Relaxed structures from a DFT study of N at the asymmetric 52.2° grain boundary (3 -4 0)/(2 -11 10) (Σ75) in CsCl-type NiAl

They can include metastable forms and reference structures, such as a clean host or a free molecule. Learned potentials proposed many of the starting structures, and made any amorphous part.

A form of the boundary (Al157N8Ni157), relaxed in r2SCAN:
322
Lattice="8.5913 0 0.0066 -2.8638 14.3188 -0.0114 0.0639 -8.4193 31.0254" pbc="T T T"
Al 0 0 0
Al 2.85 14.311 0.007
Ni -1.409 12.332 0.309
Ni 1.435 12.304 0.339
Ni 4.301 12.304 0.334
Al 0.01 10.306 0.541
Al 2.875 10.3 0.546
Al 5.748 10.31 0.547
Ni -1.427 8.284 0.813
Ni 1.433 8.278 0.819
Ni 4.309 8.284 0.828
Al -0.003 6.29 1.182
Al 2.854 6.295 1.173
Al 5.723 6.295 1.192
Ni 1.406 4.277 1.451
Ni 4.289 4.298 1.454
Ni 7.145 4.276 1.465
Al -0.015 2.273 1.697
Al 2.854 2.287 1.695
Al 5.708 2.278 1.709
Ni 1.446 0.29 2.005
Ni 4.281 0.29 2.042
Ni 7.151 0.253 2.013
Al 0.016 12.62 2.342
Al 2.855 12.604 2.348
Al 5.761 12.614 2.318
Ni -1.403 10.616 2.528
Ni 1.441 10.593 2.535
Ni 4.321 10.613 2.539
Al -0.025 8.586 2.792
Al 2.891 8.587 2.8
Al 5.772 8.586 2.801
Ni -1.421 6.596 3.225
Ni 1.437 6.605 3.22
Ni 4.253 6.59 3.238
Al 2.819 4.581 3.405
Al -0.029 4.6 3.458
Al 5.717 4.593 3.45
Ni 1.394 2.558 3.723
Ni 4.25 2.561 3.724
Ni 7.147 2.563 3.703
Al 0.002 0.555 3.989
Al 2.837 0.566 4.042
Al 5.723 0.574 4.018
Ni 4.341 12.893 4.352
Al 0.068 10.916 4.542
Al 5.778 10.89 4.53
Ni -1.384 12.889 4.453
Ni 1.432 12.944 4.475
Ni 1.393 8.868 4.634
Al 2.896 10.842 4.563
Ni 4.417 8.904 4.684
Ni -1.398 8.886 4.862
Al 5.691 6.9 5.184
Ni 4.201 4.856 5.343
Al 0.013 6.928 5.264
Ni 1.409 4.91 5.392
Al 2.822 6.904 5.395
Ni 7.122 4.994 5.505
Al 2.752 2.923 5.71
Al 5.7 2.915 5.654
Al -0.08 2.959 5.686
Ni 7.178 0.963 5.918
Ni 4.273 0.918 5.962
Ni 1.34 0.987 5.965
Al 5.866 -1.083 6.406
Al 0.03 -1.133 6.472
Ni 2.919 9.035 6.505
Ni -1.388 10.997 6.472
Ni 4.373 11.12 6.486
Ni 1.655 11.309 6.556
Al 0.34 9.292 6.697
Al 2.83 -1.208 6.758
Al 5.591 9.081 6.855
Ni -1.554 7.012 7.236
Al 5.315 5.286 7.425
Ni 4.184 3.195 7.479
Al 0.169 5.341 7.505
N 1.365 -0.161 7.605
Ni 1.225 3.153 7.617
Ni 7.039 3.508 7.562
Ni 2.745 5.299 7.581
N 7.057 -0.142 7.686
N 4.174 0.036 7.815
Ni 1.215 7.494 7.851
Al 5.704 1.251 8.035
Al 3.689 7.463 8.05
Al 2.678 1.175 8.183
Ni -1.167 8.991 8.409
Al 2.856 10.229 8.425
Ni 0.276 10.97 8.554
Al -2.183 11.283 8.62
Ni 7.029 -2.044 8.682
Al 4.58 -1.472 8.899
Al -0.038 -0.11 8.933
Al -0.702 2.45 9.412
Ni 5.454 3.137 9.529
Al 2.926 3.595 9.478
Al 6.821 5.094 9.628
Ni 0.594 4.468 9.696
Ni 4.395 5.727 9.715
Al 2.003 6.391 9.836
Ni -0.388 7.009 9.761
Al 5.8 7.879 9.851
N 2.378 1.701 9.983
Al 0.841 9.123 10.076
Ni 3.295 8.512 10.213
Ni -1.5 10.009 10.537
Al 4.677 10.531 10.49
Ni 2.271 11.173 10.554
Al 2.784 -2.391 10.715
Ni 0.39 -1.747 10.755
Al 6.641 -1.165 10.908
Al 1.984 0.173 11.063
Ni 4.344 -0.542 11.181
Ni -0.4 0.763 11.188
Al 5.882 1.442 11.179
Al 1.152 2.719 11.319
Ni 3.657 2.092 11.396
Ni -1.281 3.459 11.511
Al 4.884 4.183 11.595
Ni 2.463 4.8 11.635
Al 0.059 5.541 11.744
Ni 6.248 6.237 11.729
Al 3.877 6.849 11.909
Ni 1.477 7.555 11.978
Al -0.918 8.19 12.059
Ni 5.288 8.885 12.205
Al 2.86 9.552 12.368
Ni 0.464 10.209 12.415
Al 0.945 -3.385 12.642
Ni 7.156 -2.764 12.716
Al 4.785 -2.145 12.85
Ni 2.414 -1.4 12.932
Al 0.019 -0.785 13.025
Ni 6.251 -0.108 13.091
Al 3.865 0.562 13.259
Ni 1.452 1.203 13.257
Al -0.897 1.876 13.358
Ni 5.315 2.538 13.389
Al 2.937 3.194 13.481
Ni 0.558 3.866 13.515
Al 6.754 4.568 13.643
Ni 4.346 5.224 13.739
Al 1.969 5.9 13.813
Ni -0.407 6.587 13.901
Al 5.789 7.227 13.992
Ni 3.412 7.906 14.119
Al 1 8.58 14.218
Ni -1.397 9.235 14.324
Al 4.811 9.916 14.461
Ni 5.286 -3.743 14.597
Al 2.896 -3.07 14.689
Ni 0.518 -2.383 14.826
Al 6.709 -1.73 14.924
Ni 4.327 -1.06 15.027
Al 1.937 -0.386 15.12
Ni -0.457 0.28 15.201
Al 5.758 0.945 15.305
Ni 3.366 1.618 15.4
Al 0.987 2.28 15.446
Ni -1.388 2.94 15.51
Al 4.828 3.6 15.586
Ni 2.45 4.262 15.631
Al 0.057 4.934 15.726
Ni 6.272 5.6 15.83
Al 3.878 6.266 15.911
Ni 1.489 6.94 16.005
Al -0.894 7.609 16.108
Ni 5.298 8.262 16.205
Al 2.92 8.95 16.342
Ni 0.529 9.622 16.434
Al 1.004 -4.037 16.57
Ni 7.212 -3.356 16.707
Al 4.815 -2.701 16.814
Ni 2.403 -2.027 16.912
Al 0.026 -1.347 17.039
Ni 6.222 -0.707 17.131
Al 3.846 -0.02 17.218
Ni 1.47 0.655 17.293
Al -0.939 1.312 17.389
Ni 5.257 2.013 17.516
Al 2.878 2.686 17.55
Ni 0.5 3.342 17.643
Al 6.713 4.003 17.673
Ni 4.364 4.676 17.774
Al 1.95 5.317 17.772
Ni -0.436 5.988 17.941
Al 5.796 6.665 18.007
Ni 3.401 7.28 18.099
Al 1.03 8.024 18.182
Ni -1.341 8.644 18.315
Al 4.871 9.264 18.389
Ni 5.351 -4.329 18.617
Al 2.956 -3.672 18.663
Ni 0.528 -3.005 18.826
Al 6.734 -2.31 18.973
Ni 4.339 -1.676 19.053
Al 1.938 -0.969 19.123
Ni -0.433 -0.357 19.303
Al 5.756 0.339 19.287
Ni 3.352 1.08 19.396
Al 0.932 1.697 19.436
Ni -1.495 2.421 19.514
Ni 2.158 3.787 19.635
Al 4.664 3.16 19.713
Ni 6.215 5.116 19.843
Al -0.067 4.438 19.852
Ni 1.471 6.422 19.85
Al 3.831 5.707 19.968
Al -0.825 7.044 20.123
Ni 5.425 7.627 20.277
Al 3.032 8.27 20.316
Ni 3.544 -5.293 20.477
Al 1.138 -4.652 20.541
Ni 7.315 -4.13 20.494
Ni 2.521 -2.633 20.819
Al 4.974 -3.243 20.955
N 3.437 4.178 21.048
Al 0.016 -2 21.18
Al 3.812 -0.512 21.195
Ni 6.203 -1.129 21.27
Ni 1.421 0.153 21.316
Ni 5.221 1.412 21.335
Al -1.006 0.785 21.403
Ni 0.361 2.743 21.502
Al 2.889 2.285 21.553
Al 6.517 3.429 21.619
Al 5.853 5.99 22.098
Al 1.235 7.351 22.133
Ni -1.213 7.923 22.35
Al 7.998 -5.403 22.411
Ni 5.539 -5.091 22.477
Al 2.959 -4.35 22.606
Ni 6.982 -3.112 22.622
Al 3.137 4.704 22.849
Al 2.127 -1.584 22.982
Al 0.111 4.629 22.996
Ni 4.6 -1.615 23.181
N 1.641 5.843 23.216
N -1.241 6.021 23.346
Ni 4.591 2.727 23.414
N 4.45 6.04 23.426
Al 5.646 0.539 23.526
Ni 3.071 0.581 23.451
Ni -1.224 2.372 23.469
Al 0.5 0.593 23.606
Ni 1.631 2.685 23.553
Ni 7.369 -1.132 23.796
Al 0.224 -3.202 24.176
Al 5.475 -3.412 24.334
Al 2.986 7.088 24.273
Ni 4.16 -5.429 24.475
Ni 1.443 -5.241 24.545
Ni 2.896 -3.155 24.526
Ni 7.203 -5.117 24.559
Al -0.051 6.962 24.625
Al 5.785 7.013 24.559
Ni -1.362 4.917 25.114
Ni 4.475 4.893 25.067
Ni 1.542 4.962 25.069
Al 5.896 2.921 25.345
Al 3.063 2.956 25.321
Al 0.115 2.964 25.377
Ni -1.306 0.886 25.526
Al 2.994 -1.025 25.636
Ni 4.407 0.97 25.639
Ni 1.614 1.023 25.689
Al 0.125 -1.02 25.847
Al 5.803 -1.049 25.767
Ni 7.213 -3.006 26.17
Ni 1.399 -3.025 26.347
Ni 4.422 -2.989 26.398
Al 0.037 -5.01 26.501
Al 2.919 -4.963 26.468
Al 5.747 -5.036 26.489
Ni 4.384 -7.064 26.556
Ni 7.199 -7.01 26.578
Ni 1.474 -7.014 26.68
Al 0.092 5.306 27.013
Al 2.979 5.314 26.989
Al 5.813 5.324 27.042
Ni -1.332 3.317 27.328
Ni 1.565 3.319 27.307
Ni 4.422 3.321 27.308
Al 0.099 1.287 27.581
Al 2.996 1.299 27.626
Al 5.844 1.279 27.573
Ni 1.563 -0.71 27.793
Ni 4.379 -0.725 27.811
Ni 7.236 -0.716 27.806
Al 0.043 -2.706 28.231
Al 2.924 -2.708 28.231
Al 5.841 -2.707 28.239
Ni 1.494 -4.733 28.492
Ni 4.374 -4.714 28.497
Ni 7.219 -4.737 28.503
Al 0.054 -6.734 28.713
Al 2.96 -6.724 28.683
Al 5.8 -6.741 28.689
Ni -1.336 5.627 29.018
Ni 1.534 5.589 28.99
Ni 4.369 5.589 29.027
Al 0.108 3.601 29.322
Al 2.961 3.593 29.337
Al 5.83 3.607 29.334
Ni -1.33 1.604 29.566
Ni 1.527 1.582 29.577
Ni 4.41 1.603 29.581
Al 0.093 -0.416 29.839
Al 5.819 -0.411 29.849
Al 2.961 -0.415 29.858
Ni 1.506 -2.405 30.203
Ni 4.382 -2.399 30.212
Ni 7.242 -2.405 30.218
Al 0.068 -4.43 30.485
Al 2.94 -4.421 30.485
Al 5.805 -4.426 30.491
Ni 7.224 -6.452 30.722
Ni 1.515 -6.424 30.697
Ni 4.38 -6.424 30.693
Al 0.102 5.888 31.013

A form of the boundary (Al157N8Ni157), relaxed in r2SCAN:
322
Lattice="8.5913 0 0.0071 -2.8638 14.3188 -0.0073 0.0596 -8.4288 31.0233" pbc="T T T"
Al 0 0 0
Al 2.85 14.311 0.007
Ni -1.409 12.332 0.309
Ni 1.435 12.304 0.339
Ni 4.301 12.304 0.334
Al 0.01 10.305 0.541
Al 2.875 10.3 0.546
Al 5.748 10.31 0.546
Ni -1.427 8.284 0.813
Ni 1.433 8.278 0.82
Ni 4.309 8.285 0.828
Al -0.003 6.29 1.182
Al 2.855 6.295 1.173
Al 5.722 6.295 1.192
Ni 1.406 4.277 1.451
Ni 4.289 4.298 1.454
Ni 7.145 4.276 1.465
Al -0.015 2.273 1.697
Al 2.854 2.287 1.695
Al 5.708 2.279 1.709
Ni 1.446 0.291 2
Ni 4.282 0.29 2.037
Ni 7.151 0.253 2.009
Al 0.016 12.62 2.342
Al 2.855 12.604 2.348
Al 5.762 12.614 2.318
Ni -1.404 10.616 2.528
Ni 1.441 10.593 2.534
Ni 4.321 10.613 2.539
Al -0.025 8.586 2.792
Al 2.891 8.587 2.8
Al 5.772 8.586 2.801
Ni -1.421 6.596 3.225
Ni 1.437 6.605 3.22
Ni 4.253 6.59 3.238
Al 2.82 4.581 3.405
Al -0.029 4.6 3.458
Al 5.717 4.593 3.45
Ni 1.394 2.559 3.723
Ni 4.25 2.561 3.724
Ni 7.147 2.563 3.703
Al 0.002 0.555 3.985
Al 2.837 0.566 4.037
Al 5.723 0.574 4.014
Ni 4.342 12.893 4.351
Al 0.068 10.916 4.542
Al 5.779 10.89 4.53
Ni -1.384 12.89 4.453
Ni 1.431 12.944 4.475
Ni 1.393 8.868 4.634
Al 2.896 10.842 4.563
Ni 4.417 8.904 4.685
Ni -1.398 8.885 4.861
Al 5.691 6.9 5.184
Ni 4.202 4.856 5.342
Al 0.013 6.928 5.264
Ni 1.409 4.91 5.392
Al 2.822 6.905 5.395
Ni 7.121 4.993 5.505
Al 2.752 2.923 5.71
Al 5.7 2.915 5.655
Al -0.081 2.959 5.686
Ni 7.178 0.962 5.914
Ni 4.273 0.918 5.958
Ni 1.341 0.986 5.96
Al 5.866 -1.083 6.401
Al 0.03 -1.134 6.468
Ni 2.919 9.035 6.506
Ni -1.387 10.997 6.473
Ni 4.373 11.12 6.486
Ni 1.654 11.309 6.556
Al 0.341 9.292 6.697
Al 2.829 -1.207 6.755
Al 5.592 9.081 6.855
Ni -1.554 7.011 7.236
Al 5.315 5.286 7.425
Ni 4.182 3.195 7.479
Al 0.17 5.34 7.505
N 1.363 -0.16 7.601
Ni 1.225 3.153 7.617
Ni 7.039 3.509 7.563
Ni 2.744 5.299 7.581
N 7.054 -0.142 7.683
N 4.171 0.037 7.812
Ni 1.216 7.493 7.849
Al 5.702 1.252 8.031
Al 3.688 7.463 8.05
Al 2.675 1.175 8.18
Ni -1.167 8.992 8.409
Al 2.855 10.23 8.425
Ni 0.276 10.971 8.554
Al -2.184 11.283 8.62
Ni 7.027 -2.043 8.678
Al 4.579 -1.471 8.895
Al -0.039 -0.11 8.929
Al -0.703 2.45 9.412
Ni 5.454 3.137 9.529
Al 2.925 3.594 9.479
Al 6.821 5.095 9.628
Ni 0.593 4.468 9.696
Ni 4.394 5.726 9.715
Al 2.003 6.391 9.836
Ni -0.388 7.009 9.762
Al 5.799 7.879 9.851
N 2.376 1.701 9.981
Al 0.84 9.123 10.076
Ni 3.293 8.512 10.212
Ni -1.501 10.009 10.537
Al 4.676 10.531 10.49
Ni 2.27 11.173 10.554
Al 2.782 -2.391 10.711
Ni 0.389 -1.747 10.751
Al 6.639 -1.164 10.904
Al 1.982 0.173 11.059
Ni 4.342 -0.542 11.178
Ni -0.401 0.763 11.185
Al 5.88 1.442 11.175
Al 1.15 2.719 11.32
Ni 3.655 2.092 11.393
Ni -1.282 3.459 11.511
Al 4.883 4.183 11.596
Ni 2.462 4.799 11.635
Al 0.058 5.54 11.745
Ni 6.247 6.236 11.729
Al 3.876 6.849 11.909
Ni 1.475 7.555 11.978
Al -0.92 8.19 12.059
Ni 5.286 8.885 12.205
Al 2.858 9.552 12.368
Ni 0.463 10.209 12.415
Al 0.943 -3.385 12.638
Ni 7.155 -2.765 12.713
Al 4.784 -2.145 12.846
Ni 2.413 -1.401 12.928
Al 0.018 -0.785 13.021
Ni 6.25 -0.108 13.087
Al 3.864 0.562 13.255
Ni 1.45 1.203 13.254
Al -0.899 1.876 13.354
Ni 5.313 2.538 13.389
Al 2.936 3.194 13.482
Ni 0.557 3.866 13.516
Al 6.753 4.568 13.643
Ni 4.345 5.224 13.738
Al 1.968 5.9 13.813
Ni -0.408 6.586 13.901
Al 5.788 7.227 13.992
Ni 3.411 7.906 14.119
Al 0.999 8.58 14.218
Ni -1.398 9.235 14.325
Al 4.81 9.916 14.461
Ni 5.285 -3.743 14.593
Al 2.894 -3.07 14.685
Ni 0.516 -2.383 14.823
Al 6.708 -1.73 14.92
Ni 4.326 -1.061 15.023
Al 1.936 -0.387 15.117
Ni -0.458 0.279 15.198
Al 5.757 0.945 15.301
Ni 3.364 1.617 15.396
Al 0.986 2.279 15.442
Ni -1.389 2.94 15.51
Al 4.827 3.6 15.586
Ni 2.448 4.262 15.632
Al 0.056 4.934 15.727
Ni 6.271 5.6 15.83
Al 3.877 6.266 15.911
Ni 1.487 6.94 16.005
Al -0.895 7.609 16.108
Ni 5.297 8.262 16.205
Al 2.918 8.949 16.342
Ni 0.528 9.622 16.434
Al 1.003 -4.037 16.567
Ni 7.21 -3.356 16.703
Al 4.814 -2.701 16.81
Ni 2.402 -2.027 16.908
Al 0.025 -1.347 17.036
Ni 6.221 -0.707 17.127
Al 3.845 -0.02 17.214
Ni 1.468 0.655 17.289
Al -0.94 1.312 17.385
Ni 5.256 2.013 17.512
Al 2.877 2.685 17.546
Ni 0.499 3.342 17.639
Al 6.711 4.003 17.674
Ni 4.362 4.676 17.774
Al 1.949 5.317 17.772
Ni -0.437 5.988 17.941
Al 5.795 6.665 18.007
Ni 3.4 7.28 18.099
Al 1.029 8.024 18.182
Ni -1.342 8.644 18.315
Al 4.87 9.264 18.389
Ni 5.35 -4.33 18.612
Al 2.954 -3.672 18.66
Ni 0.527 -3.006 18.823
Al 6.732 -2.31 18.969
Ni 4.337 -1.676 19.05
Al 1.937 -0.969 19.119
Ni -0.435 -0.357 19.299
Al 5.755 0.339 19.283
Ni 3.351 1.08 19.393
Al 0.93 1.697 19.432
Ni -1.496 2.42 19.509
Ni 2.158 3.787 19.634
Al 4.663 3.16 19.708
Ni 6.214 5.116 19.843
Al -0.067 4.437 19.852
Ni 1.47 6.421 19.85
Al 3.83 5.707 19.968
Al -0.827 7.044 20.123
Ni 5.424 7.626 20.277
Al 3.031 8.27 20.317
Ni 3.542 -5.293 20.473
Al 1.137 -4.652 20.537
Ni 7.314 -4.129 20.49
Ni 2.52 -2.633 20.815
Al 4.973 -3.244 20.951
N 3.437 4.178 21.047
Al 0.013 -2 21.177
Al 3.81 -0.511 21.192
Ni 6.201 -1.13 21.266
Ni 1.419 0.153 21.313
Ni 5.22 1.411 21.332
Al -1.008 0.785 21.4
Al 2.887 2.285 21.549
Ni 0.359 2.742 21.498
Al 6.516 3.429 21.616
Al 5.852 5.99 22.099
Al 1.234 7.35 22.132
Ni -1.215 7.923 22.349
Al 7.997 -5.404 22.408
Ni 5.537 -5.091 22.473
Al 2.958 -4.351 22.603
Ni 6.98 -3.113 22.619
Al 3.138 4.704 22.848
Al 2.125 -1.584 22.978
Al 0.111 4.628 22.997
Ni 4.597 -1.613 23.179
N 1.642 5.843 23.215
N -1.241 6.021 23.345
Ni 3.068 0.58 23.446
Ni 4.588 2.727 23.411
N 4.45 6.04 23.427
Al 5.643 0.539 23.523
Ni -1.227 2.371 23.465
Ni 1.631 2.684 23.549
Al 0.498 0.593 23.602
Ni 7.367 -1.132 23.792
Al 0.221 -3.201 24.173
Al 5.472 -3.412 24.33
Al 2.984 7.086 24.273
Ni 4.159 -5.43 24.472
Ni 1.44 -5.24 24.541
Ni 2.893 -3.156 24.522
Ni 7.2 -5.117 24.555
Al -0.054 6.963 24.626
Al 5.783 7.013 24.56
Ni -1.365 4.917 25.114
Ni 4.472 4.893 25.067
Ni 1.54 4.962 25.069
Al 5.893 2.921 25.342
Al 3.061 2.956 25.318
Al 0.113 2.964 25.373
Ni -1.308 0.886 25.523
Al 2.991 -1.025 25.633
Ni 4.404 0.969 25.636
Ni 1.611 1.023 25.685
Al 0.122 -1.02 25.844
Al 5.8 -1.048 25.764
Ni 7.21 -3.006 26.166
Ni 1.396 -3.025 26.343
Ni 4.42 -2.989 26.394
Al 0.034 -5.011 26.498
Al 2.917 -4.962 26.465
Al 5.745 -5.036 26.486
Ni 4.381 -7.065 26.553
Ni 7.196 -7.01 26.575
Ni 1.471 -7.014 26.676
Al 0.089 5.306 27.013
Al 2.976 5.313 26.99
Al 5.811 5.324 27.042
Ni -1.334 3.316 27.324
Ni 1.563 3.319 27.303
Ni 4.419 3.32 27.304
Al 0.096 1.286 27.578
Al 2.993 1.298 27.622
Al 5.842 1.279 27.57
Ni 1.56 -0.711 27.79
Ni 4.376 -0.725 27.808
Ni 7.233 -0.716 27.803
Al 0.041 -2.707 28.227
Al 2.921 -2.708 28.227
Al 5.838 -2.707 28.236
Ni 1.491 -4.733 28.488
Ni 4.371 -4.714 28.493
Ni 7.216 -4.737 28.5
Al 0.051 -6.735 28.709
Al 2.957 -6.724 28.68
Al 5.797 -6.741 28.685
Ni -1.338 5.626 29.018
Ni 1.531 5.589 28.99
Ni 4.367 5.589 29.027
Al 0.105 3.601 29.319
Al 2.959 3.593 29.333
Al 5.828 3.606 29.331
Ni -1.332 1.603 29.563
Ni 1.524 1.582 29.574
Ni 4.407 1.602 29.577
Al 0.09 -0.416 29.836
Al 5.816 -0.411 29.845
Al 2.958 -0.415 29.854
Ni 1.504 -2.405 30.199
Ni 4.379 -2.399 30.208
Ni 7.24 -2.405 30.215
Al 0.065 -4.431 30.481
Al 2.937 -4.421 30.481
Al 5.803 -4.426 30.487
Ni 7.221 -6.453 30.719
Ni 1.512 -6.424 30.694
Ni 4.378 -6.425 30.689
Al 0.099 5.887 31.014
